Relaxed surfaces of SnTh3O8 (Pca21)

Miller indices refer to the conventional cell with roughly a = 5.6 Å, b = 21.7 Å, c = 5.5 Å. A slab's termination, or an adsorbate's site, needn't be the most stable one. Unless it was free, the lattice is the bulk crystal's, which may come from another functional.

A (141) slab (128 O, 16 Sn and 48 Th atoms), relaxed in r2SCAN with the first 74 atoms held:
192
Lattice="7.9069 0 0 -0.1965 26.79 0 0 0 28.2011" pbc="T T F"
Th 5.035 25.969 12.233
Th 3.25 2.566 12.336
Sn 6.482 22.67 12.298
Th 1.19 25.906 12.319
Th 7.231 2.55 12.357
Th 1.257 5.991 12.402
Th 5.221 5.985 12.411
Th 3.22 9.416 12.47
Th 7.163 9.422 12.462
Th 1.227 12.841 12.537
Th 5.153 12.857 12.515
Th 3.132 16.316 12.52
Sn 0.576 19.587 12.493
Th 7.194 16.253 12.606
O 4.981 21.177 12.609
O 1.169 17.679 12.742
Sn 3.174 22.293 12.813
O 4.736 23.683 12.925
Sn 5.175 19.211 13.008
O 7.22 0.268 13.073
O 3.317 0.249 13.164
O 1.276 3.69 13.17
O 5.251 3.69 13.179
O 3.237 7.119 13.231
O 7.195 7.121 13.237
O 1.839 23.758 13.17
O 1.242 10.547 13.304
O 5.187 10.554 13.284
O 7.097 13.981 13.319
O 3.229 13.983 13.381
O 2.062 20.575 13.433
O 5.289 17.222 13.715
O 6.982 19.744 14.009
O 7.075 23.011 14.192
O 1.093 25.916 14.7
O 5.132 25.856 14.717
O 3.284 2.532 14.763
O 7.246 2.515 14.777
O 1.289 5.95 14.83
O 5.238 5.957 14.829
O 4.063 19.141 14.833
O 3.25 9.379 14.891
O 7.182 9.388 14.888
O 1.216 12.851 14.928
O -0.064 16.093 14.911
O 2.833 16.349 14.908
O 3.288 22.222 14.923
O 5.22 12.771 14.974
Th 1.131 23.636 15.424
Th 3.327 0.217 15.548
Th 7.253 0.233 15.527
Sn 2.577 20.336 15.489
Th 5.192 23.573 15.51
Th 1.317 3.652 15.602
Th 5.26 3.658 15.593
Th 3.258 7.088 15.653
Th 7.222 7.082 15.661
Th 1.249 10.524 15.706
Th 5.23 10.508 15.728
Th 7.135 13.982 15.711
Sn 4.579 17.254 15.684
Th 3.289 13.919 15.797
O 1.077 18.844 15.8
O 5.172 15.346 15.933
Sn 7.177 19.96 16.004
O 0.832 21.35 16.116
Sn 1.271 16.877 16.199
O 3.119 24.724 16.264
O 1.347 1.357 16.37
O 5.279 1.356 16.361
O 3.291 4.788 16.428
O 7.239 4.786 16.422
O 5.842 21.425 16.361
O 7.123 24.705 16.355
O 7.222 1.059 8.003
O 1.262 3.838 8.396
O 5.254 3.796 8.417
O 3.763 23.659 8.444
O 3.191 0.099 8.468
O 3.241 7.216 8.466
O 7.19 7.21 8.47
O 1.24 10.622 8.522
O 5.189 10.626 8.528
O 3.195 14.029 8.588
O 7.128 14.04 8.578
O 5.116 17.404 8.65
O 1.167 17.451 8.623
O 7.631 20.576 8.603
O 2.667 20.875 8.587
Th 5.351 1.497 9.045
Th 1.198 1.581 9.05
Th 3.256 4.906 9.186
Th 7.194 4.944 9.188
Th 1.257 8.338 9.246
Th 5.197 8.344 9.244
O 0.799 23.458 9.199
Sn 2.59 25.055 9.173
Th 3.194 11.762 9.299
Th 7.16 11.753 9.308
Th 1.176 15.186 9.346
Th 7.043 18.605 9.301
Th 5.157 15.156 9.379
Th 3.171 18.549 9.433
Sn 4.246 21.925 9.378
O 5.009 20.079 9.491
Sn 1.072 21.463 9.721
Sn 7.086 24.565 9.724
O 0.74 25.941 9.752
O 3.245 2.622 9.905
O 5.703 25.97 9.868
O 1.275 6.048 10.04
O 5.214 6.044 10.037
O 7.221 2.654 10.057
O 3.221 9.461 10.097
O 7.174 9.461 10.091
O 1.211 12.877 10.144
O 5.175 12.874 10.162
O 3.11 16.289 10.188
O 7.146 16.287 10.236
O 5.878 22.912 10.221
O 1.292 19.508 10.573
O 2.827 22.137 10.855
O 3.091 25.325 11.074
O 1.324 1.387 11.497
O 5.209 1.408 11.461
O 3.25 4.847 11.567
O 7.202 4.89 11.575
O 1.246 8.297 11.626
O 5.203 8.292 11.626
O 0.038 21.48 11.628
O 3.189 11.721 11.683
O 7.162 11.712 11.686
O 5.126 15.176 11.729
O 3.837 18.438 11.707
O 6.724 18.688 11.695
O 1.22 15.098 11.768
O 7.187 24.548 11.769
O 1.279 8.227 16.517
O 5.238 8.222 16.535
O 6.096 18.231 16.534
O 3.207 11.643 16.573
O 7.224 11.591 16.574
O 1.438 14.924 16.981
O 3.101 17.533 17.141
O 3.192 20.735 17.365
O 5.079 23.589 17.847
O 3.317 0.186 17.922
O 7.27 0.199 17.908
O 1.227 23.522 17.878
O 1.311 3.62 17.974
O 5.271 3.618 17.976
O 3.267 7.039 18.039
O 7.229 7.034 18.044
O 7.015 13.874 17.992
O 0.207 16.892 18.049
O 5.245 10.525 18.115
O 4.004 13.778 18.061
O 1.31 10.479 18.151
O 7.298 19.831 18.153
Sn 6.489 17.941 18.513
Th 5.123 21.369 18.602
Th 1.327 1.328 18.747
Th 1.343 21.256 18.73
Th 3.129 24.707 18.683
Th 7.115 24.685 18.712
Th 5.294 1.318 18.756
Th 3.287 4.74 18.815
Th 7.24 4.748 18.812
Th 1.313 8.166 18.881
Th 5.239 8.161 18.89
Th 7.261 11.54 18.908
Th 3.325 11.652 18.918
O 5.07 16.491 18.883
Sn 0.867 14.979 19.027
Sn 3.239 17.74 19.138
Sn 5.529 14.521 19.211
O 4.944 18.996 19.324
O 1.359 12.987 19.371
O 7.074 22.405 19.376
O 3.295 2.449 19.528
O 7.252 2.449 19.534
O 3.216 22.429 19.515
O 1.139 25.816 19.474
O 5.119 25.823 19.47
O 1.306 5.869 19.599
O 5.249 5.879 19.599
O 3.295 9.306 19.646
O 7.229 9.304 19.643
O 2.087 19.297 19.565
O 2.388 16.06 19.791
O 5.385 12.617 19.977
O 7.161 15.23 20.211

A (140) slab (96 O, 12 Sn and 36 Th atoms), relaxed in r2SCAN with the first 48 atoms held:
144
Lattice="5.5562 0 0 0 31.2095 0 0 0 26.2436" pbc="T T F"
O 1.957 2.918 11.708
O 0.51 6.494 11.795
Th 3.8 1.47 12.024
O 5.207 30.627 11.959
O 2.429 30.689 12.018
O 2.59 10.516 12.139
O 2.441 22.707 12.148
O 5.219 22.703 12.143
Th 3.83 24.694 12.116
O 2.436 26.665 12.069
O 5.214 26.68 12.084
Th 3.829 28.674 12.051
O 5.232 14.737 12.242
O 2.445 18.723 12.215
O 5.223 18.737 12.229
Th 3.83 20.723 12.189
Sn 4.207 5.589 12.343
O 2.453 14.813 12.315
Th 3.829 16.76 12.27
O 4.735 3.647 12.409
Th 3.8 12.836 12.375
Sn 4.207 9.262 12.581
O 5.368 11.027 12.63
O 3.288 7.474 12.738
O 0.51 8.751 13.506
O 2.59 5.197 13.614
Sn 1.429 6.963 13.663
O 1.957 12.578 13.835
O 5.232 1.412 13.929
Th 1.022 3.389 13.869
Sn 1.429 10.636 13.901
O 2.453 1.488 14.002
O 2.445 28.697 14.014
O 5.223 28.712 14.028
Th 1.051 30.674 13.974
O 5.368 5.708 14.105
Th 1.051 22.74 14.128
O 2.441 24.732 14.1
O 5.219 24.727 14.096
Th 1.051 26.711 14.055
Th 1.022 14.755 14.219
O 5.207 16.745 14.225
Th 1.051 18.76 14.193
O 2.436 20.755 14.16
O 5.214 20.769 14.174
O 2.429 16.807 14.285
O 3.288 9.731 14.448
O 4.735 13.307 14.536
O 0.426 2.537 7.912
O 1.973 29.801 7.955
O 2.682 6.523 8.244
O 2.508 22.59 8.237
O 5.134 22.606 8.244
O 5.096 26.505 8.169
O 2.479 26.558 8.186
Th 3.692 28.525 8.184
O 2.516 18.649 8.314
O 5.139 18.644 8.31
Th 3.821 24.603 8.296
O 4.728 30.85 8.349
O 5.164 10.696 8.385
O 2.514 14.68 8.379
O 5.14 14.692 8.402
Th 3.827 16.73 8.441
Th 3.825 20.67 8.366
Sn 4.357 1.586 8.549
O 2.531 10.803 8.493
Th 3.821 12.793 8.526
Th 3.792 8.902 8.637
O 3.293 3.48 8.657
O 5.279 7.004 8.727
Sn 4.16 5.288 8.882
O 2.651 1.198 9.639
Sn 1.421 2.906 9.701
O 0.46 4.723 9.651
Sn 1.382 6.604 9.903
O 1.952 8.547 9.937
Th 1.057 30.486 9.878
Th 1.018 26.618 10.003
O 5.208 28.602 9.988
Th 1.048 22.663 10.085
O 2.442 24.627 10.113
O 5.195 24.626 10.127
O 2.473 28.575 10.149
Th 1.02 10.741 10.24
Th 1.047 14.739 10.221
O 2.447 16.704 10.249
Th 1.05 18.705 10.155
O 2.452 20.671 10.188
O 5.202 20.668 10.183
O 5.428 1.617 10.296
O 5.187 12.7 10.325
O 5.2 16.718 10.26
O 2.438 12.764 10.371
O 3.183 5.627 10.622
O 4.73 9.213 10.634
O 1.952 7.012 15.609
O 0.405 10.597 15.622
O 2.409 3.525 15.918
O 5.216 3.461 15.872
O 2.649 14.607 15.947
Th 3.826 1.486 16.022
Th 3.798 5.483 16.004
O 2.422 30.717 15.983
O 5.226 30.731 15.995
O 5.251 18.86 16.094
O 2.417 22.808 16.116
O 5.22 22.807 16.13
O 2.424 26.766 16.06
O 5.23 26.763 16.056
Th 3.828 28.729 16.088
Th 3.796 20.817 16.24
Th 3.826 24.771 16.159
O 4.73 7.678 16.307
Sn 4.16 9.621 16.34
O 2.43 18.832 16.256
Th 3.835 16.949 16.366
Sn 4.199 13.319 16.542
O 3.238 11.501 16.593
O 5.429 15.027 16.605
Sn 1.382 10.937 17.361
O 2.501 9.221 17.516
Th 1.014 7.322 17.607
O 0.515 12.745 17.586
Th 1.043 3.431 17.718
Sn 1.579 14.638 17.695
O 2.362 1.533 17.842
O 5.309 5.422 17.751
Th 1.049 30.704 17.802
O 5.292 1.544 17.865
O 2.386 5.529 17.859
O 1.95 16.584 17.894
Th 1.043 22.832 17.947
Th 1.047 26.765 17.878
O 2.361 28.79 17.934
O 5.294 28.785 17.93
O 5.46 9.702 18
O 2.356 24.828 18
O 5.286 24.844 18.007
Th 0.914 18.91 18.06
O 2.318 20.93 18.074
O 5.257 20.876 18.058
O 3.205 13.688 18.331
O 4.751 17.633 18.288

A (121) slab (96 O, 12 Sn and 36 Th atoms), relaxed in r2SCAN with the first 55 atoms held:
144
Lattice="7.9069 0 0 -0.0983 23.0256 0 0 0 26.8554" pbc="T T F"
O 3.315 1.234 11.412
O 7.319 1.241 11.505
O 1.334 7.187 11.523
O 5.292 7.181 11.525
O 3.327 13.139 11.62
O 7.195 13.121 11.56
O 4.161 18.498 11.585
Sn 2.676 19.828 11.884
Th 3.318 8.499 12.01
Th 7.261 8.502 12.001
O 0.93 20.976 12.205
O 3.341 3.865 12.426
O 7.287 3.878 12.409
O 2.931 15.837 12.431
O 5.94 21.116 12.42
O 1.34 9.817 12.498
O 5.286 9.818 12.476
O 0.035 15.591 12.505
Sn 7.275 19.609 12.483
O 1.175 18.481 12.596
Th 1.355 5.19 12.894
Th 5.319 5.186 12.904
Sn 4.677 16.921 12.926
O 1.424 0.535 13.325
O 5.292 0.587 13.292
O 3.335 6.503 13.377
O 7.293 6.507 13.383
O 1.314 12.481 13.42
O 5.318 12.416 13.486
Sn 1.369 16.702 13.525
O 6.162 18.13 13.555
O 3.269 20.681 13.609
O 5.27 15.156 13.694
Th 3.348 1.88 13.78
Th 7.329 1.871 13.805
Th 7.233 13.785 13.858
Th 3.388 13.748 13.958
O 1.375 3.191 14.269
O 5.349 3.194 14.279
O 3.348 9.135 14.346
O 7.28 9.143 14.341
O 3.176 17.491 14.339
O 7.389 20.126 14.53
Th 5.232 21.623 14.619
Th 1.386 21.587 14.719
Th 1.347 10.461 14.812
Th 5.328 10.451 14.837
O 1.483 14.987 14.755
O 7.22 22.902 15.125
O 1.388 5.823 15.238
O 5.336 5.83 15.236
O 3.317 22.909 15.218
O 3.291 11.763 15.273
O 7.33 11.782 15.333
O 0.257 17.141 15.298
O 1.343 8.38 7.857
O 5.293 8.385 7.859
O -0.043 19.607 7.904
Th 3.305 9.71 8.415
Th 7.269 9.715 8.419
O 4.994 22.002 8.589
O 1.334 10.93 8.748
O 4.788 19.495 8.694
O 1.926 22.248 8.687
O 3.33 5.236 8.765
O 7.283 5.241 8.775
O 5.281 10.937 8.753
O 3.796 16.693 8.846
Sn 6.511 20.679 8.817
O 6.777 17.051 8.886
Sn 3.278 20.91 8.921
Th 1.349 6.499 9.211
Th 5.296 6.501 9.209
Sn 0.508 18.237 9.291
O 5.341 2.042 9.725
O 1.335 2.083 9.666
O 3.318 7.862 9.711
O 7.271 7.864 9.707
O 1.292 13.811 9.821
O 5.259 13.883 9.793
Sn 5.098 17.815 9.76
O 2.101 19.414 9.842
O 1.228 16.546 9.97
O 7.224 22.075 9.981
Th 3.339 3.26 10.103
Th 7.288 3.281 10.109
Th 3.213 15.061 10.157
Th 7.27 15.063 10.283
O 6.918 19.139 10.496
O 1.369 4.597 10.621
O 5.301 4.594 10.615
O 3.294 10.474 10.584
O 7.27 10.47 10.585
Th 1.36 0.026 10.784
O 3.434 21.459 10.881
Th 5.391 0.039 10.973
Th 1.33 11.833 11.041
Th 5.264 11.866 10.98
O 5.404 16.306 11.127
Sn 6.704 18.461 15.625
Th 3.351 7.091 15.804
Th 7.306 7.09 15.819
O 4.955 19.64 15.966
O 3.364 2.482 16.077
O 7.329 2.461 16.098
O 7.059 14.337 16.081
O 1.995 19.745 16.135
O 1.373 8.467 16.245
O 4.083 14.268 16.179
O 5.325 8.479 16.258
O 5.213 17.125 16.325
Sn 3.37 18.172 16.286
Th 1.391 3.812 16.569
Th 5.343 3.81 16.564
Sn 0.873 15.603 16.717
O 3.364 5.025 17.013
O 7.315 5.024 17.009
O 1.279 22.225 16.985
O 5.308 22.227 16.985
O 1.39 11.079 17.145
O 5.335 11.123 17.113
Sn 5.59 15.291 17.109
O 2.404 16.718 17.238
O 7.26 19.323 17.406
Th 7.345 0.548 17.464
Th 3.39 0.59 17.48
Th 7.342 12.407 17.597
Th 3.396 12.501 17.566
O 1.41 13.785 17.627
O 1.405 1.813 17.926
O 5.351 1.815 17.928
O 7.25 16.079 17.961
O 3.357 7.995 18.086
O 7.304 8 18.077
O 3.512 19.056 18.211
Th 1.402 20.326 18.199
O 5.417 13.647 18.347
Th 5.313 20.415 18.275
Th 1.394 9.226 18.401
Th 5.322 9.243 18.408
O 3.285 21.67 18.775
O 3.38 10.577 18.939
O 7.28 21.602 18.87
O 7.318 10.559 18.959

A (111) slab (96 O, 12 Sn and 36 Th atoms), relaxed in r2SCAN with the first 64 atoms held:
144
Lattice="7.9069 0 0 3.9043 21.984 0 0 0 29.1548" pbc="T T F"
Sn 9.276 18.799 12.065
O 5.286 11.838 12.194
O 9.247 11.84 12.216
Th 1.328 1.851 12.313
Th 5.389 1.832 12.417
O 3.485 0.36 12.477
O 5.27 17.305 12.493
O 3.315 3.197 12.595
O 7.319 3.219 12.685
O 9.221 14.622 12.674
O 11.083 19.715 12.734
O 5.318 14.569 12.751
Th 7.233 15.981 12.886
Th 3.388 15.962 12.991
O 7.287 5.971 13.131
O 3.341 5.962 13.15
Th 1.355 7.347 13.388
Th 5.319 7.345 13.398
O 3.335 8.723 13.642
O 7.293 8.727 13.648
O 9.39 17.317 13.567
O 8.164 19.532 13.738
Sn 6.678 20.893 13.809
O 1.028 0.095 13.931
O 6.038 0.269 14.12
O 7.28 11.487 14.146
O 3.348 11.48 14.152
Th 5.328 12.861 14.414
Th 9.254 12.865 14.388
Sn 11.278 20.779 14.436
O 1.424 2.831 14.599
O 5.292 2.877 14.557
O 3.291 14.227 14.622
O 7.33 14.256 14.678
O 5.178 19.685 14.738
Th 3.348 4.234 14.819
Th 7.329 4.229 14.846
O 6.934 17.051 15.022
O 1.375 5.609 15.081
O 5.349 5.613 15.089
O 4.037 16.822 15.136
Sn 8.68 18.203 15.326
O 3.367 0.041 15.365
O 5.336 8.372 15.587
O 9.294 8.367 15.591
O 10.165 19.502 15.742
Th 3.357 9.75 15.836
Th 7.321 9.748 15.846
Sn 5.372 18.089 15.953
O 5.343 11.129 16.104
O 9.288 11.127 16.083
Th 5.33 1.14 16.201
Th 1.485 1.121 16.306
O 9.272 16.594 16.381
O 11.391 21.634 16.366
O 7.318 2.486 16.484
O 3.415 2.509 16.574
O 5.317 13.911 16.563
O 9.321 13.858 16.64
O 7.179 19.005 16.623
Th 3.329 15.27 16.775
Th 7.39 15.251 16.88
O 3.383 5.26 17.019
O 7.344 5.251 17.039
O 5.303 9.718 7.923
O 9.261 9.72 7.92
Th 3.317 11.077 8.263
Th 7.283 11.076 8.264
O 5.294 12.425 8.394
O 9.25 12.434 8.389
O 3.334 6.666 9.304
O 7.287 6.673 9.311
Th 5.303 8.002 9.537
Th 9.266 7.998 9.539
O 3.328 9.4 9.808
O 7.284 9.397 9.803
O 5.048 0.62 9.944
O 3.985 20.087 9.873
O 1.944 0.774 10.238
O 7.283 12.04 10.275
O 3.305 12.051 10.273
Sn 10.533 21.4 10.27
Th 5.29 13.53 10.531
Th 9.248 13.578 10.547
Sn 7.256 21.52 10.619
O 7.237 14.69 10.744
O 8.889 20.245 10.735
O 1.323 3.698 10.786
O 5.347 3.655 10.836
O 3.348 14.713 10.817
Th 3.338 4.928 10.97
Th 7.285 4.959 10.968
O 5.3 6.357 11.245
O 10.841 17.735 11.203
O 1.371 6.366 11.251
O 7.855 17.587 11.454
Sn 4.579 18.881 11.481
O 7.267 0.707 11.584
O 5.31 9.061 11.691
O 9.258 9.065 11.689
O 6.111 20.181 11.822
Th 3.327 10.442 11.99
Th 7.28 10.438 11.982
Th 5.35 6.659 17.244
Th 1.398 6.66 17.251
O 3.367 7.905 17.459
O 7.321 7.912 17.454
O 5.489 16.589 17.503
O 4.284 18.826 17.609
Sn 10.713 20.174 17.723
O 8.963 21.394 17.85
O 3.36 10.943 18.017
O 7.334 10.971 18.018
O 6.003 21.539 18.002
Th 9.318 12.133 18.243
Th 5.349 12.162 18.237
O 1.379 2.14 18.42
O 5.414 2.137 18.42
Sn 7.383 20.021 18.418
O 3.429 13.574 18.537
O 7.277 13.632 18.553
O 9.226 18.973 18.644
Th 3.398 3.62 18.688
Th 7.352 3.579 18.679
O 1.413 4.87 18.94
O 5.365 4.869 18.943
O 3.132 16.158 18.905
O 8.075 16.168 18.992
Sn 4.905 17.572 19.284
O 11.267 21.333 19.323
O 6.433 18.751 19.617
Sn 9.607 17.331 19.763
Th 1.507 0.492 19.943
Th 5.42 0.587 20.004
O 7.527 21.216 20.164
O 3.387 1.901 20.288
O 7.39 1.841 20.397
O 9.336 13.277 20.389
O 5.423 15.925 20.446
O 3.375 18.256 20.408
O 5.35 13.216 20.506
Th 3.459 14.495 20.545
Th 7.415 14.657 20.527
O 9.419 15.925 21.233
